Relaxed structures from a DFT study of Cl on O's site in amorphous In-Ga-Zn oxide (In:Ga:Zn = 4:1:1)

They can include metastable forms and reference structures, such as a clean host or a free molecule. Learned potentials proposed many of the starting structures, and made any amorphous part.

A periodic cell (ClGa12In48O101Zn12, charge +1), relaxed in r2SCAN:
174
Lattice="13.0452 0 0 0 13.0452 0 0 0 13.0452" pbc="T T T"
O 3.189 8.471 0.16
O 9.594 2.506 0.373
O 9.869 5.486 0.372
O 0.812 9.753 0.386
In 12.567 11.554 0.445
Ga 2.517 12.77 0.364
O 5.343 6.019 0.481
O 0.283 6.95 0.607
O 7.608 8 0.605
O 7.02 3.487 0.652
O 12.364 4.351 0.659
O 6.04 9.954 0.848
O 8.496 11.208 0.847
In 6.556 12.138 0.767
O 2.59 1.5 0.946
O 10.813 8.239 1.119
Zn 10.644 1.086 1.332
In 4.09 10.162 1.353
In 4.344 4.407 1.492
O 2.265 4.539 1.455
O 12.626 1.711 1.562
In 8.793 4.168 1.625
In 11.475 6.236 1.625
O 7.5 0.805 1.736
In 1.641 8.069 1.842
O 4.651 12.215 1.755
Zn 6.52 6.832 1.896
O 1.71 12.196 1.989
In 7.945 9.616 2.058
Ga 12.398 3.437 2.311
O 11.975 11.208 2.411
Ga 6.512 2.115 2.596
O 4.804 2.716 2.606
In 1.477 1.122 2.723
O 10.617 3.724 2.712
O 8.005 5.772 2.774
O 3.004 9.45 2.891
In 11.347 9.17 2.976
Zn 0.997 10.768 2.993
O 12.889 5.305 3.084
O 10.114 0.778 3.176
Ga 1.678 4.883 3.211
O 5.365 5.498 3.203
O 2.432 6.634 3.186
O 6.91 8.232 3.33
O 0.351 8.925 3.297
O 6.998 11.244 3.333
O 7.797 3.265 3.374
O 0.774 3.001 3.524
O 10.816 7.012 3.51
O 9.347 9.342 3.633
In 4.691 12.653 3.708
In 8.225 12.926 3.761
O 6.228 0.915 4.124
In 11.408 12.362 4.098
Ga 6.857 4.791 4.159
In 8.78 7.196 4.152
O 0.183 0.321 4.344
O 3.115 0.9 4.317
In 9.753 2.822 4.351
Zn 4.07 2.778 4.529
In 3.981 6.313 4.531
O 2.885 4.349 4.562
Ga 3.146 9.565 4.748
In 6.22 9.669 4.658
In 11.987 5.959 4.894
O 11.607 10.367 4.92
O 4.49 10.946 4.907
O 1.744 11.004 4.907
Zn 12.902 2.202 5.03
O 4.632 8.273 5.186
O 5.9 3.545 5.342
O 9.592 12.121 5.262
O 8.491 1.474 5.396
O 10.362 4.738 5.379
O 7.421 6.026 5.445
In 0.304 9.624 5.743
In 9.647 10.037 5.709
In 1.785 12.971 5.715
O 11.171 2.158 5.756
O 2.124 8.47 5.841
O 0.566 5.255 6.122
O 12.391 7.737 6.055
O 9.43 7.846 6.102
In 6.593 1.604 6.159
O 7.557 10.08 6.167
O 1.084 1.851 6.521
O 4.019 5.781 6.634
O 6.056 12.635 6.633
In 2.088 4.027 6.702
O 3.757 2.792 6.838
Zn 1.059 7.02 6.807
Zn 4.445 11.675 6.82
In 9.84 0.712 6.876
In 10.764 3.846 7.198
In 5.345 4.269 7.271
In 8.102 6.659 7.339
In 4.012 7.822 7.286
Ga 7.309 11.458 7.325
O 11.813 13.02 7.275
O 2.875 12.632 7.519
In 10.966 7.936 7.623
O 4.083 9.938 7.626
O 10.53 9.977 7.711
O 0.425 10.5 7.679
Ga 12.875 1.348 7.89
O 9.399 2.477 7.989
O 6.511 2.596 8.006
O 8.509 12.641 8.009
Zn 3.078 1.536 8.24
O 9.633 5.354 8.177
O 12.262 3.028 8.338
O 2.216 7.444 8.322
O 5.859 7.772 8.436
O 6.855 5.284 8.47
O 12.237 6.6 8.566
In 2.318 10.59 8.566
In 11.727 11.371 8.694
O 9.104 7.866 8.878
O 1.908 4.38 8.951
O 7.162 10.441 8.958
O 1.273 1.471 9.14
In 8.338 3.784 9.202
Zn 5.411 9.51 9.374
Ga 5.857 1.934 9.635
O 4.145 2.521 9.6
In 1.113 6.254 9.622
Ga 8.786 9.518 9.59
O 5.905 0.117 9.65
In 10.839 5.905 9.947
Ga 6.31 6.645 9.858
In 7.823 12.335 10.025
O 12.131 12.944 9.958
In 0.28 3.26 10.096
O 9.675 11.098 10.062
O 3.873 10.354 10.245
O 1.341 11.119 10.303
Cl 0.497 8.523 10.451
In 1.139 0.051 10.615
O 9.859 4.202 10.614
O 4.948 5.576 10.587
O 7.037 2.916 10.748
In 3.321 4.09 10.681
O 12.738 5.157 10.902
O 7.597 6.054 11.123
O 5.689 8.243 11.138
In 4.723 12.152 11.131
Zn 10.92 0.674 11.264
O 8.885 0.442 11.375
O 2.433 6.015 11.421
O 10.786 7.358 11.39
O 8.46 9.18 11.44
O 3.154 0.457 11.498
O 12.108 2.229 11.548
O 6.588 11.222 11.656
O 1.615 3.265 11.767
In 2.217 9.881 11.785
In 6.327 4.604 12.043
In 4.193 7.041 12.079
O 11.547 10.359 12.1
Ga 6.762 9.333 12.245
In 9.68 11.16 12.22
In 10.874 3.771 12.32
In 8.99 7.192 12.357
O 5.831 0.711 12.543
O 4.442 3.622 12.486
In 7.751 1.738 12.602
In 12.165 8.474 12.575
O 0.776 12.973 12.633
Zn 4.144 1.753 12.723
In 1.069 5.131 12.801
O 3.407 11.268 12.779
Zn 0.621 1.957 12.937
O 10.902 12.798 13.028

A periodic cell (ClGa12In48O101Zn12, charge +1), relaxed in HSE06:
174
Lattice="13.0452 0 0 0 13.0452 0 0 0 13.0452" pbc="T T T"
O 3.186 8.475 0.154
O 9.591 2.501 0.369
O 9.873 5.482 0.39
O 0.808 9.764 0.364
In 12.53 11.523 0.415
Ga 2.494 12.767 0.364
O 5.336 6.009 0.486
O 7.051 3.505 0.614
O 0.301 6.944 0.603
O 7.637 7.986 0.624
O 12.363 4.353 0.651
O 8.483 11.17 0.821
In 6.572 12.128 0.765
O 2.571 1.496 0.948
O 6.043 9.927 0.866
O 10.871 8.235 1.136
Zn 10.633 1.073 1.324
In 4.1 10.163 1.354
In 4.351 4.403 1.488
O 2.279 4.554 1.452
O 12.615 1.714 1.557
In 8.797 4.162 1.627
In 11.485 6.24 1.622
O 7.5 0.795 1.743
In 1.648 8.08 1.831
O 4.704 12.186 1.773
Zn 6.536 6.828 1.9
O 1.776 12.212 2.029
In 7.957 9.605 2.067
Ga 12.39 3.439 2.305
O 11.997 11.211 2.399
Ga 6.523 2.087 2.627
O 4.831 2.724 2.597
In 1.456 1.126 2.715
O 10.611 3.693 2.715
O 8.01 5.759 2.782
O 3.018 9.449 2.882
In 11.372 9.164 2.977
Zn 0.998 10.781 2.981
O 12.885 5.301 3.083
O 10.107 0.751 3.173
Ga 1.677 4.897 3.197
O 5.367 5.501 3.212
O 2.43 6.646 3.175
O 0.365 8.932 3.276
O 7.061 11.215 3.342
O 7.803 3.257 3.372
O 6.937 8.233 3.355
O 0.762 2.997 3.511
O 10.818 6.994 3.508
O 9.379 9.332 3.622
In 4.651 12.672 3.697
In 8.233 12.907 3.773
O 6.221 0.886 4.135
In 8.792 7.194 4.146
In 11.412 12.355 4.079
Ga 6.866 4.79 4.15
O 0.177 0.317 4.344
O 3.11 0.919 4.315
In 9.757 2.802 4.351
Zn 4.068 2.806 4.508
O 2.88 4.369 4.546
In 3.979 6.339 4.508
Ga 3.15 9.579 4.737
In 6.233 9.679 4.659
In 11.989 5.962 4.893
O 11.627 10.371 4.905
O 1.752 11.014 4.906
O 4.505 10.959 4.887
Zn 12.907 2.199 5.032
O 4.631 8.292 5.179
O 5.904 3.53 5.328
O 9.619 12.123 5.263
O 8.487 1.462 5.395
O 10.397 4.716 5.386
O 7.464 5.998 5.446
In 0.314 9.64 5.746
In 9.662 10.04 5.691
In 1.789 12.98 5.699
O 11.164 2.144 5.756
O 2.123 8.486 5.831
O 12.385 7.754 6.045
O 0.57 5.264 6.117
O 9.447 7.847 6.093
In 6.596 1.595 6.16
O 7.577 10.101 6.154
O 1.091 1.841 6.518
O 4.036 5.797 6.599
In 2.124 4.103 6.7
O 6.064 12.639 6.665
Zn 1.037 7.04 6.801
Zn 4.448 11.679 6.806
In 9.83 0.714 6.885
O 3.743 2.851 6.867
In 10.753 3.828 7.198
In 5.368 4.292 7.232
O 11.793 0.015 7.33
In 8.168 6.618 7.321
In 3.985 7.836 7.274
Ga 7.319 11.457 7.333
O 2.876 12.654 7.496
In 10.972 7.968 7.622
O 4.045 9.95 7.619
O 10.574 10.001 7.68
O 0.45 10.536 7.666
Ga 12.884 1.384 7.867
O 9.369 2.493 7.984
O 6.474 2.603 7.983
O 8.517 12.635 8.019
Zn 3.046 1.571 8.244
O 9.66 5.345 8.193
O 12.254 3.044 8.342
O 2.215 7.392 8.301
O 6.869 5.302 8.447
O 5.766 7.774 8.475
O 12.238 6.659 8.586
In 2.33 10.659 8.563
In 11.754 11.377 8.667
O 9.097 7.891 8.839
O 1.905 4.375 8.963
O 7.133 10.442 8.954
O 1.234 1.452 9.16
In 8.352 3.802 9.225
Zn 5.381 9.511 9.391
Ga 5.849 1.948 9.618
O 4.125 2.49 9.64
In 1.128 6.25 9.627
Ga 8.724 9.503 9.606
O 5.915 0.134 9.683
Ga 6.278 6.636 9.848
In 10.876 5.91 9.951
In 7.814 12.34 10.031
O 12.109 12.851 10.028
In 0.275 3.262 10.099
O 9.606 11.076 10.086
O 3.876 10.4 10.25
O 1.358 11.121 10.303
Cl 0.541 8.518 10.467
In 1.102 0.036 10.634
O 9.871 4.233 10.628
O 4.939 5.559 10.593
O 7.031 2.934 10.725
In 3.315 4.08 10.689
O 12.757 5.163 10.883
O 7.57 6.05 11.111
In 4.725 12.17 11.149
O 5.662 8.235 11.171
Zn 10.892 0.665 11.27
O 8.859 0.478 11.357
O 2.44 6.002 11.43
O 10.775 7.335 11.41
O 8.42 9.131 11.436
O 3.129 0.435 11.521
O 12.092 2.23 11.537
O 6.575 11.216 11.672
O 1.6 3.272 11.767
In 2.232 9.897 11.79
In 6.313 4.601 12.034
In 4.186 7.029 12.095
O 11.517 10.316 12.104
In 9.666 11.123 12.212
In 10.865 3.762 12.33
In 8.966 7.157 12.341
Ga 6.745 9.323 12.261
O 4.44 3.616 12.492
O 5.833 0.708 12.561
In 7.738 1.746 12.599
In 12.174 8.451 12.565
Zn 4.133 1.746 12.727
O 0.753 12.953 12.653
In 1.075 5.128 12.803
O 3.407 11.271 12.802
Zn 0.609 1.954 12.935
O 10.869 12.765 13.025

A periodic cell (Ga12In48O102Zn12), relaxed in r2SCAN:
174
Lattice="13.0452 0 0 0 13.0452 0 0 0 13.0452" pbc="T T T"
O 9.592 2.536 0.338
O 9.871 5.503 0.321
O 3.244 8.438 0.272
Ga 2.468 12.751 0.289
In 12.591 11.56 0.426
O 5.373 6.02 0.492
O 0.823 9.764 0.518
O 12.34 4.351 0.636
O 0.327 6.915 0.645
O 7.648 8.038 0.582
O 7.015 3.506 0.652
O 6.026 9.969 0.829
O 8.479 11.219 0.79
In 6.52 12.156 0.752
O 2.599 1.462 0.889
O 10.903 8.266 0.98
Zn 10.624 1.073 1.278
In 4.067 10.157 1.358
O 12.612 1.702 1.497
In 4.36 4.405 1.489
O 2.282 4.486 1.498
In 8.793 4.193 1.604
In 11.499 6.27 1.56
O 7.478 0.817 1.742
O 4.62 12.199 1.776
Zn 6.526 6.865 1.879
In 1.626 8.085 1.869
O 1.587 12.218 1.905
In 7.912 9.659 2.048
Ga 12.367 3.422 2.27
O 11.922 11.22 2.378
Ga 6.487 2.119 2.616
O 4.787 2.74 2.646
In 1.463 1.137 2.67
O 10.593 3.701 2.679
O 7.984 5.79 2.752
In 11.322 9.19 2.88
O 2.961 9.504 2.931
Zn 1.007 10.764 2.967
O 10.1 0.779 3.138
O 12.868 5.304 3.079
Ga 1.651 4.88 3.216
O 5.332 5.512 3.225
O 2.402 6.636 3.191
O 6.88 8.262 3.318
O 0.308 8.932 3.349
O 6.977 11.262 3.323
O 7.772 3.289 3.365
O 10.793 7.038 3.434
O 0.74 2.997 3.488
O 9.337 9.37 3.58
In 4.659 12.653 3.735
In 8.211 12.943 3.75
O 6.205 0.913 4.132
In 8.765 7.22 4.115
In 11.392 12.368 4.079
Ga 6.829 4.803 4.157
O 0.163 0.341 4.316
O 3.076 0.926 4.279
In 9.726 2.843 4.336
In 3.933 6.325 4.545
Zn 4.011 2.809 4.571
O 2.814 4.385 4.615
In 6.182 9.698 4.658
Ga 3.099 9.584 4.799
In 11.966 5.997 4.854
O 11.556 10.389 4.92
O 1.694 11.012 4.914
Zn 12.889 2.213 5.022
O 4.454 10.957 4.953
O 4.607 8.281 5.185
O 10.332 4.758 5.295
O 9.57 12.153 5.257
O 8.463 1.489 5.379
O 5.884 3.555 5.364
O 7.402 6.042 5.431
O 11.146 2.191 5.742
In 0.253 9.567 5.66
In 9.608 10.066 5.694
In 1.747 13.005 5.705
O 2.087 8.436 5.885
O 9.344 7.922 6.048
O 12.274 7.733 6.05
In 6.569 1.602 6.171
O 7.518 10.16 6.153
O 0.45 5.306 6.256
O 1.026 1.901 6.537
O 3.997 5.805 6.681
O 5.955 12.66 6.653
O 3.708 2.89 6.84
In 2.034 4.124 6.776
In 9.827 0.76 6.86
Zn 4.323 11.688 6.923
In 10.812 3.935 7.14
Zn 0.839 7.074 7.083
O 11.788 13.031 7.246
In 5.346 4.284 7.295
In 8.064 6.722 7.309
In 4.032 7.831 7.27
Ga 7.252 11.532 7.323
O 2.852 12.797 7.453
In 10.858 7.887 7.626
O 4.02 9.928 7.665
O 0.312 10.322 7.668
O 10.371 9.967 7.791
Ga 12.845 1.354 7.934
O 9.351 2.636 7.868
O 6.468 2.585 8.03
O 10.016 5.724 7.973
O 8.439 12.749 7.996
Zn 3.051 1.577 8.197
O 12.215 3.044 8.361
O 5.896 7.743 8.407
O 6.973 5.269 8.462
O 2.236 7.744 8.466
O 12.458 6.986 8.699
In 2.125 9.948 8.682
In 11.724 11.341 8.652
O 8.943 7.902 8.879
O 7.136 10.501 8.942
O 1.884 4.611 9.012
O 1.263 1.527 9.164
In 8.299 3.719 9.242
Zn 5.419 9.493 9.351
Ga 8.805 9.608 9.497
O 4.103 2.57 9.58
O 5.854 0.105 9.666
Ga 5.789 1.919 9.655
In 10.991 5.957 9.889
In 1.169 6.578 9.925
Ga 6.39 6.677 9.877
O 12.162 12.959 9.868
In 0.316 3.353 10.066
O 9.651 11.191 10.075
In 7.806 12.39 10.053
O 3.851 10.182 10.298
O 1.272 10.961 10.267
O 9.897 4.277 10.476
In 1.204 12.97 10.472
O 4.994 5.611 10.564
In 3.323 4.144 10.678
O 6.98 2.928 10.75
O 12.747 5.211 10.939
O 0.905 8.294 11.032
O 5.769 8.236 11.131
In 4.661 12.028 11.079
O 8.884 0.643 11.241
Zn 10.926 0.668 11.198
O 7.638 6.053 11.152
O 10.817 7.421 11.292
O 3.165 0.403 11.423
O 8.507 9.235 11.408
O 12.071 2.273 11.476
O 2.534 5.974 11.554
O 6.567 11.234 11.64
O 1.609 3.278 11.766
In 2.145 9.75 11.821
In 6.324 4.625 12.044
O 11.653 10.357 12.015
In 4.25 7.089 12.105
In 10.85 3.805 12.248
Ga 6.808 9.362 12.236
In 9.746 11.035 12.216
In 9.056 7.247 12.323
In 12.339 8.445 12.39
O 5.834 0.729 12.542
O 4.446 3.62 12.48
O 0.757 12.969 12.502
In 7.739 1.756 12.604
Zn 4.13 1.736 12.668
Zn 0.556 1.922 12.83
O 3.346 11.225 12.761
In 1.102 5.099 12.864
O 10.88 12.776 12.961

A periodic cell (ClGa12In48O101Zn12, charge -1), relaxed in r2SCAN:
174
Lattice="13.0452 0 0 0 13.0452 0 0 0 13.0452" pbc="T T T"
O 0.812 9.675 0.296
O 9.652 2.499 0.366
O 9.878 5.482 0.389
O 3.284 8.412 0.364
In 12.587 11.495 0.439
Ga 2.541 12.729 0.352
O 5.417 5.967 0.523
O 7.054 3.482 0.632
O 0.281 6.931 0.555
O 7.61 7.998 0.619
O 12.357 4.317 0.74
O 8.542 11.214 0.849
In 6.594 12.149 0.782
O 6.075 9.982 0.853
O 2.581 1.469 0.952
O 10.851 8.229 1.119
Zn 10.665 1.049 1.318
O 2.26 4.491 1.449
In 4.117 10.159 1.372
In 4.338 4.382 1.493
O 12.642 1.675 1.56
In 8.835 4.132 1.617
In 11.491 6.22 1.632
O 7.528 0.818 1.726
O 4.66 12.227 1.729
In 1.671 8.044 1.82
Zn 6.557 6.82 1.923
In 7.996 9.611 2.045
O 1.739 12.153 1.984
Ga 12.389 3.381 2.349
O 12.03 11.175 2.415
Ga 6.526 2.102 2.609
O 4.814 2.701 2.625
In 1.457 1.081 2.727
O 10.624 3.714 2.768
O 8.035 5.748 2.784
O 3.002 9.486 2.909
In 11.391 9.151 2.975
Zn 1.043 10.724 3.019
O 12.908 5.32 3.112
O 2.465 6.599 3.128
O 10.159 0.722 3.155
Ga 1.682 4.855 3.197
O 5.364 5.49 3.204
O 6.966 8.229 3.327
O 0.385 8.861 3.282
O 7.063 11.239 3.298
O 7.808 3.259 3.373
O 0.783 2.985 3.526
O 10.843 7.017 3.526
O 9.391 9.342 3.624
In 4.642 12.698 3.679
In 8.28 12.924 3.75
O 6.243 0.887 4.115
Ga 6.853 4.781 4.143
In 11.447 12.327 4.109
In 8.804 7.169 4.162
O 3.076 0.889 4.337
O 0.18 0.331 4.356
In 9.755 2.929 4.452
In 3.974 6.348 4.507
Zn 4.035 2.762 4.561
O 2.88 4.36 4.564
In 6.266 9.686 4.634
Ga 3.2 9.592 4.752
In 12.024 5.98 4.913
O 11.692 10.304 4.936
O 1.767 10.98 4.891
O 4.545 10.976 4.87
Zn 12.967 2.248 5.107
O 4.704 8.281 5.145
O 5.92 3.532 5.329
O 9.638 12.116 5.263
O 8.521 1.471 5.369
O 10.323 4.838 5.426
O 7.378 6.021 5.435
In 9.692 10.032 5.684
O 11.212 2.26 5.778
O 2.228 8.437 5.809
In 0.397 9.492 5.79
In 1.718 12.899 5.768
In 6.624 1.61 6.144
O 9.384 7.836 6.098
O 7.595 10.109 6.144
O 0.41 4.999 6.17
O 12.443 7.672 6.209
O 1.103 1.77 6.585
O 3.977 5.777 6.603
O 6.113 12.653 6.637
In 2.18 4.135 6.741
O 3.792 2.794 6.792
Zn 4.506 11.691 6.775
In 9.892 0.79 6.877
In 5.343 4.281 7.237
In 3.853 7.843 7.206
In 10.861 4.033 7.279
In 8.029 6.635 7.331
Ga 7.384 11.487 7.304
O 11.809 13.033 7.258
Zn 0.559 6.508 7.457
O 4.029 9.954 7.542
O 0.568 10.781 7.504
O 2.977 12.697 7.495
In 10.867 7.888 7.649
O 10.514 9.978 7.662
O 9.431 2.561 7.911
Ga 12.875 1.326 7.955
O 6.534 2.612 7.993
O 8.557 12.687 7.999
Zn 3.02 1.611 8.219
O 9.395 5.309 8.239
O 11.843 6.051 8.224
O 2.12 7.232 8.283
O 12.194 2.955 8.429
O 6.712 5.326 8.476
O 5.684 7.81 8.453
In 2.395 10.828 8.554
In 11.788 11.326 8.61
O 1.96 4.306 8.902
O 9.014 7.884 8.857
O 7.17 10.472 8.929
O 1.279 1.426 9.186
In 8.296 3.746 9.171
Zn 5.382 9.582 9.275
O 5.96 0.15 9.65
Ga 5.846 1.954 9.612
O 4.141 2.526 9.6
Cl 12.536 8.691 9.607
Ga 8.753 9.527 9.595
Ga 6.222 6.687 9.847
O 12.12 12.877 9.929
In 0.335 3.411 10.042
In 10.792 5.828 9.994
In 7.864 12.369 10.005
O 3.975 10.604 10.107
O 9.651 11.093 10.066
In 1.818 7.54 10.234
O 1.301 11.041 10.293
In 1.099 0.002 10.633
In 3.29 4.147 10.616
O 4.9 5.627 10.634
O 7.012 2.92 10.739
O 9.726 4.173 10.682
O 12.507 5.04 11.094
O 7.524 6.102 11.114
Zn 10.955 0.673 11.246
O 5.639 8.307 11.17
In 4.789 12.228 11.157
O 8.92 0.484 11.352
O 10.739 7.318 11.4
O 8.451 9.162 11.442
O 3.147 0.436 11.542
O 12.176 2.181 11.52
O 2.47 6 11.565
O 1.63 3.279 11.75
In 2.271 9.791 11.727
O 6.651 11.263 11.672
In 6.325 4.591 12.023
O 11.542 10.317 12.106
In 4.267 7.052 12.216
Ga 6.761 9.371 12.234
In 9.69 11.151 12.203
In 10.961 3.763 12.268
In 8.949 7.152 12.363
O 4.435 3.638 12.471
In 12.156 8.432 12.521
O 5.838 0.732 12.555
In 7.785 1.756 12.588
O 0.785 12.925 12.649
Zn 4.109 1.78 12.702
In 1.019 5.075 12.797
O 3.408 11.194 12.754
Zn 0.634 1.932 12.912
O 10.932 12.763 13.004

A periodic cell (ClGa12In48O101Zn12, charge -1), relaxed in HSE06:
174
Lattice="13.0452 0 0 0 13.0452 0 0 0 13.0452" pbc="T T T"
O 0.798 9.673 0.241
Ga 2.518 12.723 0.346
O 9.655 2.5 0.358
O 9.885 5.481 0.406
O 3.279 8.407 0.38
In 12.553 11.463 0.404
O 5.406 5.958 0.529
O 0.287 6.928 0.548
O 7.086 3.501 0.597
O 7.637 7.982 0.648
O 12.363 4.323 0.739
O 8.516 11.185 0.833
In 6.597 12.141 0.774
O 2.562 1.465 0.947
O 6.072 9.957 0.874
O 10.895 8.213 1.14
Zn 10.664 1.049 1.31
O 2.276 4.523 1.445
In 4.116 10.158 1.366
In 4.344 4.376 1.492
O 12.638 1.681 1.558
In 8.846 4.125 1.617
In 11.499 6.22 1.637
O 7.519 0.811 1.728
O 4.7 12.204 1.741
In 1.674 8.052 1.805
Zn 6.575 6.811 1.928
O 1.791 12.168 2.01
In 7.999 9.602 2.056
Ga 12.394 3.386 2.346
O 12.052 11.169 2.394
Ga 6.537 2.083 2.639
O 4.839 2.713 2.623
In 1.444 1.083 2.714
O 10.625 3.677 2.77
O 8.049 5.736 2.793
O 3.006 9.503 2.903
In 11.41 9.145 2.973
Zn 1.05 10.734 3.01
O 10.152 0.682 3.142
O 12.906 5.315 3.12
O 2.458 6.623 3.127
Ga 1.685 4.878 3.187
O 5.376 5.497 3.211
O 0.395 8.867 3.251
O 7.107 11.22 3.316
O 7.821 3.253 3.369
O 6.989 8.231 3.356
O 0.786 2.982 3.515
O 10.849 7 3.535
O 9.418 9.337 3.614
In 4.63 12.709 3.665
In 8.292 12.906 3.757
O 6.247 0.866 4.125
Ga 6.869 4.779 4.133
In 11.457 12.317 4.079
In 8.816 7.175 4.155
O 0.18 0.324 4.342
O 3.086 0.903 4.323
In 9.77 2.913 4.456
O 2.888 4.395 4.544
In 3.982 6.378 4.476
Zn 4.023 2.789 4.562
In 6.277 9.695 4.64
Ga 3.202 9.612 4.742
In 12.033 5.983 4.924
O 11.709 10.308 4.915
O 1.766 10.991 4.895
O 4.557 10.992 4.857
Zn 12.983 2.244 5.104
O 4.701 8.301 5.133
O 5.937 3.518 5.319
O 9.669 12.116 5.261
O 8.529 1.463 5.37
O 10.365 4.807 5.438
O 7.421 5.995 5.434
In 9.711 10.037 5.672
In 1.741 12.913 5.734
O 11.217 2.233 5.777
O 2.228 8.463 5.802
In 0.401 9.507 5.793
In 6.639 1.603 6.144
O 9.398 7.837 6.09
O 7.617 10.128 6.131
O 0.449 5.047 6.171
O 12.432 7.698 6.202
O 1.111 1.733 6.574
O 4.001 5.801 6.571
O 6.122 12.661 6.662
O 3.774 2.872 6.799
In 2.246 4.288 6.758
Zn 4.505 11.708 6.766
In 9.891 0.774 6.884
In 5.378 4.302 7.199
In 3.832 7.866 7.191
O 11.798 0.011 7.325
In 10.839 4.007 7.286
In 8.088 6.594 7.315
Ga 7.387 11.482 7.312
Zn 0.517 6.556 7.465
O 4.004 9.973 7.531
O 0.575 10.748 7.521
O 2.969 12.716 7.469
O 10.569 9.995 7.64
In 10.865 7.925 7.654
Ga 12.885 1.364 7.917
O 9.43 2.539 7.927
O 6.522 2.623 7.977
O 8.564 12.672 8.005
Zn 2.969 1.673 8.207
O 11.806 6.096 8.224
O 9.396 5.273 8.254
O 2.135 7.172 8.269
O 12.21 2.987 8.415
O 6.71 5.361 8.445
O 5.569 7.814 8.505
In 2.407 10.874 8.547
In 11.832 11.322 8.6
O 8.998 7.906 8.819
O 1.975 4.268 8.914
O 7.136 10.468 8.922
O 1.234 1.409 9.199
In 8.312 3.73 9.195
Zn 5.346 9.593 9.286
Ga 5.836 1.967 9.595
O 4.125 2.504 9.621
Ga 8.68 9.506 9.622
O 5.971 0.169 9.672
Cl 12.579 8.649 9.661
Ga 6.181 6.675 9.839
In 0.337 3.402 10.046
In 10.817 5.821 10.004
In 7.853 12.375 10.007
O 12.089 12.769 10.013
O 3.975 10.661 10.094
O 9.568 11.066 10.1
In 1.901 7.567 10.206
O 1.322 11.054 10.28
In 3.287 4.138 10.625
O 4.886 5.607 10.645
In 1.058 13.035 10.645
O 7.003 2.934 10.72
O 9.737 4.186 10.693
O 12.501 5.015 11.094
O 7.491 6.098 11.108
O 5.604 8.298 11.209
In 4.787 12.251 11.162
O 8.891 0.505 11.346
Zn 10.931 0.663 11.258
O 10.712 7.299 11.409
O 8.396 9.109 11.444
O 12.169 2.172 11.515
O 3.127 0.421 11.561
O 2.463 6.011 11.552
In 2.278 9.806 11.711
O 6.625 11.257 11.687
O 1.621 3.293 11.752
In 6.311 4.588 12.018
O 11.485 10.275 12.128
In 4.252 7.042 12.237
In 9.664 11.139 12.205
In 10.967 3.757 12.273
Ga 6.733 9.365 12.251
In 8.918 7.12 12.352
O 4.434 3.63 12.48
In 12.144 8.408 12.514
O 5.84 0.731 12.563
In 7.776 1.762 12.592
Zn 4.101 1.772 12.707
O 0.764 12.903 12.661
In 1.021 5.085 12.791
O 3.401 11.19 12.764
Zn 0.629 1.928 12.911
O 10.903 12.738 13.008
